Relaxed structures from a DFT study of RhZn13 (C2/m)

They can include metastable forms and reference structures, such as a clean host or a free molecule. Learned potentials proposed many of the starting structures, and made any amorphous part.

A crystal (RhZn13), relaxed in rev-vdW-DF2:
{"group": "C2/m", "cell": {"a": 10.916, "b": 7.474, "c": 5.154, "beta": 101.76}, "sites": [["Rh", "2a", 0, 0, 0], ["Zn", "2c", 0, 0, 0.5], ["Zn", "4i", 0.1128, 0.5, 0.4296], ["Zn", "4i", 0.2234, 0, 0.8687], ["Zn", "8j", 0.0801, 0.3054, 0.8247], ["Zn", "8j", 0.1796, 0.1818, 0.3027]]}
